Relaxed crystal structures

LaAu3C3 (R-3m), relaxed in r2SCAN:
{"group": "R-3m", "cell": {"a": 4.428, "c": 42.743}, "sites": [["La", "6c", 0, 0, 0.3903], ["Au", "6c", 0, 0, 0.0939], ["Au", "6c", 0, 0, 0.2198], ["Au", "6c", 0, 0, 0.469], ["C", "18f", 0.3331, 0, 0]]}

LaAu3C3 (P-3m1), relaxed in r2SCAN:
{"group": "P-3m1", "cell": {"a": 4.884, "c": 47.283}, "sites": [["La", "2d", "1/3", "2/3", 0.0532], ["La", "2d", "1/3", "2/3", 0.1331], ["La", "2d", "1/3", "2/3", 0.7596], ["La", "2d", "1/3", "2/3", 0.6785], ["Au", "2c", 0, 0, 0.029], ["Au", "2c", 0, 0, 0.0928], ["Au", "2c", 0, 0, 0.1566], ["Au", "2c", 0, 0, 0.2147], ["Au", "2c", 0, 0, 0.2781], ["Au", "2c", 0, 0, 0.3517], ["Au", "2d", "1/3", "2/3", 0.9847], ["Au", "2d", "1/3", "2/3", 0.907], ["Au", "2d", "1/3", "2/3", 0.8286], ["Au", "2d", "1/3", "2/3", 0.2018], ["Au", "2d", "1/3", "2/3", 0.2815], ["Au", "2d", "1/3", "2/3", 0.3518], ["C", "2c", 0, 0, 0.4252], ["C", "6i", 0.5, 0.5, 0.4253], ["C", "2d", "1/3", "2/3", 0.4252], ["C", "6i", 0.8333, 0.1667, 0.4253], ["C", "2d", "1/3", "2/3", 0.5], ["C", "6i", 0.1667, 0.8333, 0.5]]}

LaAu3C3 (C2/m), relaxed in r2SCAN:
{"group": "C2/m", "cell": {"a": 8.479, "b": 4.891, "c": 47.137, "beta": 88.95}, "sites": [["La", "4i", 0.375, 0, 0.053], ["La", "4i", 0.3666, 0, 0.1329], ["La", "4i", 0.5941, 0, 0.2399], ["La", "4i", 0.5867, 0, 0.3209], ["Au", "4i", 0.7093, 0, 0.0169], ["Au", "4i", 0.046, 0, 0.0284], ["Au", "4i", 0.0362, 0, 0.0928], ["Au", "4i", 0.7035, 0, 0.0929], ["Au", "4i", 0.0336, 0, 0.1573], ["Au", "4i", 0.6931, 0, 0.1693], ["Au", "4i", 0.2665, 0, 0.2031], ["Au", "4i", 0.928, 0, 0.214], ["Au", "4i", 0.9253, 0, 0.2779], ["Au", "4i", 0.2579, 0, 0.2807], ["Au", "4i", 0.9169, 0, 0.3509], ["Au", "4i", 0.2501, 0, 0.3512], ["C", "4i", 0.01, 0, 0.425], ["C", "4i", 0.3433, 0, 0.425], ["C", "4i", 0.51, 0, 0.425], ["C", "4i", 0.8433, 0, 0.4251], ["C", "8j", 0.26, 0.25, 0.4251], ["C", "8j", 0.0933, 0.25, 0.425], ["C", "4i", 0.1667, 0, 0.5], ["C", "4i", 0.3333, 0, 0.5], ["C", "8j", 0.0833, 0.25, 0.5]]}

LaAu3C3 (P-1), relaxed in r2SCAN:
{"group": "P-1", "cell": {"a": 4.964, "b": 6.564, "c": 29.281, "alpha": 90.58, "beta": 94.39, "gamma": 81.42}, "sites": [["La", "2i", 0.4303, 0.238, 0.0453], ["Au", "2i", 0.4475, 0.7515, 0.0744], ["Au", "2i", -0.0644, 0.9332, 0.0417], ["Au", "2i", -0.1003, 0.5163, 0.0429], ["La", "2i", -0.0407, 0.7382, 0.1465], ["Au", "2i", 0.4532, 0.0434, 0.1498], ["Au", "2i", 0.9433, 0.2269, 0.117], ["Au", "2i", 0.4866, 0.4595, 0.1471], ["La", "2i", 0.834, 0.2217, 0.2344], ["Au", "2i", 0.8609, 0.7411, 0.2625], ["Au", "2i", 0.3407, 0.9152, 0.2345], ["Au", "2i", 0.3096, 0.5007, 0.2339], ["La", "2i", 0.3646, 0.727, 0.3436], ["Au", "2i", 0.3517, 0.2198, 0.3083], ["Au", "2i", 0.8642, 0.0293, 0.334], ["Au", "2i", 0.8671, 0.4445, 0.331], ["C", "2i", -0.1412, -0.0476, 0.4394], ["C", "2i", 0.359, -0.0478, 0.4395], ["C", "2i", 0.0262, 0.2848, 0.4405], ["C", "2i", 0.5261, 0.2844, 0.4402], ["C", "2i", 0.1923, 0.6181, 0.4393], ["C", "2i", 0.6927, 0.6181, 0.4392], ["C", "2i", 0.3023, 0.1742, 0.4402], ["C", "2i", 0.8025, 0.174, 0.4405], ["C", "2i", 0.4688, 0.5064, 0.4395], ["C", "2i", 0.9688, 0.5062, 0.4395], ["C", "2i", 0.6352, 0.8406, 0.4392], ["C", "2i", 0.1349, 0.8406, 0.4391]]}

LaAu3C3 (P-3m1), relaxed in r2SCAN:
{"group": "P-3m1", "cell": {"a": 4.862, "c": 47.982}, "sites": [["La", "2c", 0, 0, 0.0396], ["La", "2c", 0, 0, 0.1684], ["La", "2c", 0, 0, 0.2463], ["La", "2c", 0, 0, 0.3238], ["Au", "2c", 0, 0, 0.104], ["Au", "2d", "1/3", "2/3", 0], ["Au", "2d", "1/3", "2/3", 0.0741], ["Au", "2d", "1/3", "2/3", 0.9259], ["Au", "2d", "1/3", "2/3", 0.1345], ["Au", "2d", "1/3", "2/3", 0.8655], ["Au", "2d", "1/3", "2/3", 0.2083], ["Au", "2d", "1/3", "2/3", 0.7917], ["Au", "2d", "1/3", "2/3", 0.2828], ["Au", "2d", "1/3", "2/3", 0.7172], ["Au", "2d", "1/3", "2/3", 0.3538], ["Au", "2d", "1/3", "2/3", 0.6463], ["C", "2c", 0, 0, 0.4264], ["C", "6i", 0.5, 0.5, 0.4265], ["C", "2d", "1/3", "2/3", 0.4265], ["C", "6i", 0.8333, 0.1667, 0.4265], ["C", "2d", "1/3", "2/3", 0.5], ["C", "6i", 0.1667, 0.8333, 0.5]]}

LaAu3C3 (C2/m), relaxed in r2SCAN:
{"group": "C2/m", "cell": {"a": 8.439, "b": 4.872, "c": 48.005, "beta": 90.98}, "sites": [["Au", "4i", 0.3336, 0, 0.0027], ["La", "4i", 0.0037, 0, 0.0388], ["Au", "4i", 0.3398, 0, 0.0669], ["Au", "4i", 0.6748, 0, 0.0844], ["Au", "4i", 0.0099, 0, 0.1027], ["La", "4i", 0.3461, 0, 0.1322], ["Au", "4i", 0.0157, 0, 0.1626], ["Au", "4i", 0.684, 0, 0.1792], ["Au", "4i", 0.3524, 0, 0.197], ["La", "4i", 1.022, 0, 0.227], ["Au", "4i", 0.3583, 0, 0.2577], ["Au", "4i", 0.6932, 0, 0.2745], ["Au", "4i", 0.0281, 0, 0.2903], ["La", "4i", 0.3647, 0, 0.323], ["Au", "4i", 0.0342, 0, 0.3522], ["Au", "4i", 0.7011, 0, 0.3553], ["C", "4i", -0.0079, 0, 0.4265], ["C", "4i", 0.3254, 0, 0.4265], ["C", "4i", 0.492, 0, 0.4265], ["C", "4i", 0.8254, 0, 0.4265], ["C", "8j", 0.2421, 0.25, 0.4265], ["C", "8j", 0.0754, 0.25, 0.4265], ["C", "4i", 0.1667, 0, 0.5], ["C", "4i", 0.3333, 0, 0.5], ["C", "8j", 0.0833, 0.25, 0.5]]}

LaAu3C3 (P2/m), relaxed in r2SCAN:
{"group": "P2/m", "cell": {"a": 4.935, "b": 5.2, "c": 10.704, "beta": 101.79}, "sites": [["La", "2m", 0.1477, 0, 0.7555], ["Au", "1b", 0, 0.5, 0], ["Au", "1f", 0, 0.5, 0.5], ["Au", "2n", 0.3825, 0.5, 0.3487], ["Au", "2n", 0.4217, 0.5, 0.8682], ["C", "2i", 0, 0.1199, 0], ["C", "4o", 0.3828, 0.1205, 0.3455]]}

LaAu3C3 (P3m1), relaxed in r2SCAN:
{"group": "P3m1", "cell": {"a": 4.87, "c": 48.722}, "sites": [["La", "1a", 0, 0, 0.032], ["La", "1b", "1/3", "2/3", 0.1266], ["La", "1a", 0, 0, 0.2199], ["La", "1b", "1/3", "2/3", 0.3134], ["La", "1a", 0, 0, 0.4068], ["La", "1b", "1/3", "2/3", 0.5003], ["La", "1a", 0, 0, 0.5934], ["La", "1b", "1/3", "2/3", 0.6855], ["Au", "1b", "1/3", "2/3", 0.0032], ["Au", "1b", "1/3", "2/3", 0.0642], ["Au", "1b", "1/3", "2/3", 0.1904], ["Au", "1b", "1/3", "2/3", 0.2496], ["Au", "1b", "1/3", "2/3", 0.3772], ["Au", "1b", "1/3", "2/3", 0.4365], ["Au", "1b", "1/3", "2/3", 0.5642], ["Au", "1b", "1/3", "2/3", 0.6233], ["Au", "1a", 0, 0, 0.0963], ["Au", "1a", 0, 0, 0.156], ["Au", "1a", 0, 0, 0.2837], ["Au", "1a", 0, 0, 0.343], ["Au", "1a", 0, 0, 0.4706], ["Au", "1a", 0, 0, 0.5299], ["Au", "1a", 0, 0, 0.6567], ["Au", "1a", 0, 0, 0.7167], ["Au", "1c", "2/3", "1/3", 0], ["Au", "1c", "2/3", "1/3", 0.0796], ["Au", "1c", "2/3", "1/3", 0.1732], ["Au", "1c", "2/3", "1/3", 0.2665], ["Au", "1c", "2/3", "1/3", 0.3602], ["Au", "1c", "2/3", "1/3", 0.4541], ["Au", "1c", "2/3", "1/3", 0.5477], ["Au", "1c", "2/3", "1/3", 0.6455], ["C", "1b", "1/3", "2/3", 0.7848], ["C", "3d", 0.8333, 0.1667, 0.7848], ["C", "1c", "2/3", "1/3", 0.7849], ["C", "3d", 0.1667, 0.8333, 0.7848], ["C", "1a", 0, 0, 0.8573], ["C", "3d", 0.5, 0.5, 0.8573], ["C", "1b", "1/3", "2/3", 0.8573], ["C", "3d", 0.8333, 0.1667, 0.8573], ["C", "1b", "1/3", "2/3", 0.9297], ["C", "3d", 0.8334, 0.1666, 0.9297], ["C", "1c", "2/3", "1/3", 0.9297], ["C", "3d", 0.1666, 0.8334, 0.9297]]}

LaAu3C3 (P3m1), relaxed in r2SCAN:
{"group": "P3m1", "cell": {"a": 4.872, "c": 47.974}, "sites": [["La", "1a", 0, 0, 0.0298], ["La", "1a", 0, 0, 0.1079], ["La", "1b", "1/3", "2/3", 0.2017], ["La", "1a", 0, 0, 0.2968], ["La", "1b", "1/3", "2/3", 0.3916], ["La", "1a", 0, 0, 0.4865], ["La", "1b", "1/3", "2/3", 0.5811], ["La", "1a", 0, 0, 0.6773], ["Au", "1b", "1/3", "2/3", 0], ["Au", "1b", "1/3", "2/3", 0.0723], ["Au", "1b", "1/3", "2/3", 0.1368], ["Au", "1b", "1/3", "2/3", 0.2665], ["Au", "1b", "1/3", "2/3", 0.3268], ["Au", "1b", "1/3", "2/3", 0.4563], ["Au", "1b", "1/3", "2/3", 0.5164], ["Au", "1b", "1/3", "2/3", 0.6445], ["Au", "1b", "1/3", "2/3", 0.7065], ["Au", "1a", 0, 0, 0.1722], ["Au", "1a", 0, 0, 0.2322], ["Au", "1a", 0, 0, 0.3615], ["Au", "1a", 0, 0, 0.4216], ["Au", "1a", 0, 0, 0.5514], ["Au", "1a", 0, 0, 0.612], ["Au", "1c", "2/3", "1/3", 0.0002], ["Au", "1c", "2/3", "1/3", 0.0696], ["Au", "1c", "2/3", "1/3", 0.1537], ["Au", "1c", "2/3", "1/3", 0.2489], ["Au", "1c", "2/3", "1/3", 0.3437], ["Au", "1c", "2/3", "1/3", 0.439], ["Au", "1c", "2/3", "1/3", 0.534], ["Au", "1c", "2/3", "1/3", 0.6292], ["Au", "1c", "2/3", "1/3", 0.7097], ["C", "1b", "1/3", "2/3", 0.7807], ["C", "3d", 0.8334, 0.1666, 0.7807], ["C", "1c", "2/3", "1/3", 0.7807], ["C", "3d", 0.1666, 0.8334, 0.7807], ["C", "1a", 0, 0, 0.8544], ["C", "3d", 0.5, 0.5, 0.8544], ["C", "1b", "1/3", "2/3", 0.8544], ["C", "3d", 0.8333, 0.1667, 0.8544], ["C", "1b", "1/3", "2/3", 0.928], ["C", "3d", 0.8334, 0.1666, 0.928], ["C", "1c", "2/3", "1/3", 0.928], ["C", "3d", 0.1666, 0.8334, 0.928]]}

LaAu3C3 (Cm), relaxed in r2SCAN:
{"group": "Cm", "cell": {"a": 8.438, "b": 4.872, "c": 47.993, "beta": 90.63}, "sites": [["La", "2a", 0, 0, 0.0298], ["La", "2a", 0.0049, 0, 0.1079], ["La", "2a", 0.3441, 0, 0.2015], ["La", "2a", 1.0168, 0, 0.2966], ["La", "2a", 0.3561, 0, 0.3914], ["La", "2a", 1.0287, 0, 0.4862], ["La", "2a", 0.368, 0, 0.5809], ["La", "2a", 0.0406, 0, 0.6769], ["Au", "2a", 0.3314, 0, 0], ["Au", "2a", 0.336, 0, 0.0721], ["Au", "2a", 0.34, 0, 0.1366], ["Au", "2a", 0.3482, 0, 0.2663], ["Au", "2a", 0.352, 0, 0.3266], ["Au", "2a", 0.3601, 0, 0.4561], ["Au", "2a", 0.3639, 0, 0.5162], ["Au", "2a", 0.3719, 0, 0.6442], ["Au", "2a", 0.3758, 0, 0.7061], ["Au", "2a", 0.0089, 0, 0.1721], ["Au", "2a", 0.0127, 0, 0.232], ["Au", "2a", 0.0208, 0, 0.3613], ["Au", "2a", 0.0246, 0, 0.4214], ["Au", "2a", 0.0327, 0, 0.551], ["Au", "2a", 0.0365, 0, 0.6116], ["Au", "2a", 0.6647, 0, 0], ["Au", "2a", 0.6692, 0, 0.0694], ["Au", "2a", 0.6744, 0, 0.1534], ["Au", "2a", 0.6804, 0, 0.2485], ["Au", "2a", 0.6864, 0, 0.3433], ["Au", "2a", 0.6924, 0, 0.4387], ["Au", "2a", 0.6983, 0, 0.5335], ["Au", "2a", 0.7043, 0, 0.6286], ["Au", "2a", 0.7093, 0, 0.7093], ["C", "2a", 0.2492, 0, 0.7806], ["C", "2a", 0.4159, 0, 0.7805], ["C", "2a", 0.7492, 0, 0.7805], ["C", "2a", 0.9159, 0, 0.7806], ["C", "4b", 0.1658, 0.2499, 0.7806], ["C", "4b", 0.4992, 0.25, 0.7806], ["C", "2a", 0.0874, 0, 0.8541], ["C", "2a", 0.4207, 0, 0.8541], ["C", "2a", 0.5874, 0, 0.8541], ["C", "2a", 0.9207, 0, 0.8541], ["C", "4b", 0.3374, 0.25, 0.8541], ["C", "4b", 0.1707, 0.25, 0.8541], ["C", "2a", 0.2601, 0, 0.9275], ["C", "2a", 0.4268, 0, 0.9275], ["C", "2a", 0.7601, 0, 0.9275], ["C", "2a", 0.9268, 0, 0.9276], ["C", "4b", 0.1768, 0.25, 0.9275], ["C", "4b", 0.5101, 0.25, 0.9275]]}

LaAu3C3 (P21/m), relaxed in r2SCAN:
{"group": "P2_1/m", "cell": {"a": 7.399, "b": 4.286, "c": 29.894, "beta": 90.13}, "sites": [["La", "2e", 0.158, 0.25, 0.0498], ["La", "2e", 0.3312, 0.25, 0.8172], ["La", "2e", 0.6691, 0.25, 0.352], ["La", "2e", 0.8281, 0.25, 0.7672], ["Au", "2e", -0.026, 0.25, 0.1674], ["Au", "2e", 0.0718, 0.25, 0.6807], ["Au", "2e", 0.1473, 0.25, 0.9458], ["Au", "2e", 0.174, 0.25, 0.3165], ["Au", "2e", 0.3655, 0.25, 0.1603], ["Au", "2e", 0.4827, 0.25, 0.2521], ["Au", "2e", 0.5379, 0.25, 0.922], ["Au", "2e", 0.5813, 0.25, 0.6826], ["Au", "2e", 0.6319, 0.25, 0.0124], ["Au", "2e", 0.6917, 0.25, 0.1052], ["Au", "2e", 0.861, 0.25, 0.874], ["Au", "2e", 0.8579, 0.25, 0.2558], ["C", "4f", 0.003, 0.5838, 0.4412], ["C", "4f", 0.1638, 0.5836, 0.5589], ["C", "4f", 0.1688, 0.0832, 0.4414], ["C", "4f", 0.3312, 0.0838, 0.5593], ["C", "4f", 0.3346, 0.5838, 0.4411], ["C", "4f", 0.4986, 0.5836, 0.5589]]}
